Hexagonal Ca3VCAs2 from first principles

This crystal was derived from Ca3TiCAs2 (P-6m2; itself a randomly generated crystal) by replacing Ti by V.

Method
Structure relaxed by PBE in the program Quantum ESPRESSO. Relaxed separately: the machine-learned potential MACE-MPA-0 and r2SCAN (our DFT code).

Computing times, on virtual CPUs of a shared Intel Xeon (Granite Rapids) server
Method | k-points | One run
PBE (Quantum ESPRESSO) | 12×12×3 | 2.4 min on 8 CPUs
r2SCAN (our DFT code) | 12×12×3 | not given
MACE-MPA-0 | n/a | under 1 s on 1 CPU
One run is the wall time to compute the 7-atom cell from scratch, at fixed geometry with those k-points, plus any analysis of its bands, orbitals and charges, which differs between methods.

The density of states is a broadened average over interpolated bands, and can be 20% or more from the value at the Fermi level itself. The formation energy's elemental references include diamond-cubic C. The spins were started parallel, and another order may lie lower.

Structure
data_Ca3VCAs2
_symmetry_space_group_name_H-M 'P-6m2'
_symmetry_Int_Tables_number 187
_cell_length_a 3.759
_cell_length_b 3.759
_cell_length_c 12.878
_cell_angle_alpha 90
_cell_angle_beta 90
_cell_angle_gamma 120
loop_
_atom_site_label
_atom_site_fract_x
_atom_site_fract_y
_atom_site_fract_z
C1 0.6667 0.3333 0
Ca1 0.6667 0.3333 0.2001
Ca2 0.3333 0.6667 0.5
V1 0 0 0
As1 0 0 0.3441

Stability
At 0 K, MACE-MPA-0 finds a vibration that is very soft or unstable.

Properties
Property | Method and value
Formation energy (eV/atom) | PBE gives −0.298, MACE-MPA-0 gives −0.238, r2SCAN gives −0.454
Spin moment per atom (μB) | PBE gives 0.33, r2SCAN gives 0.33
Volume per atom (Å³) | PBE gives 22.51, MACE-MPA-0 gives 21.87, r2SCAN gives 22.54
Density of states at E_F (states/eV per atom) | PBE gives 0.56, r2SCAN gives 0.51

It has no band gap in PBE, and the states at the Fermi level are mainly As p and V d.